Relaxed crystal structures

SrTe (P63/mmc), relaxed in r2SCAN:
{"group": "P6_3/mmc", "cell": {"a": 4.662, "c": 8.108}, "sites": [["Sr", "2a", 0, 0, 0], ["Te", "2c", "1/3", "2/3", 0.25]]}

CaTe (P63/mmc), relaxed in r2SCAN:
{"group": "P6_3/mmc", "cell": {"a": 4.484, "c": 15.008}, "sites": [["Ca", "4f", "1/3", "2/3", 0.1229], ["Te", "2a", 0, 0, 0], ["Te", "2d", "1/3", "2/3", 0.75]]}
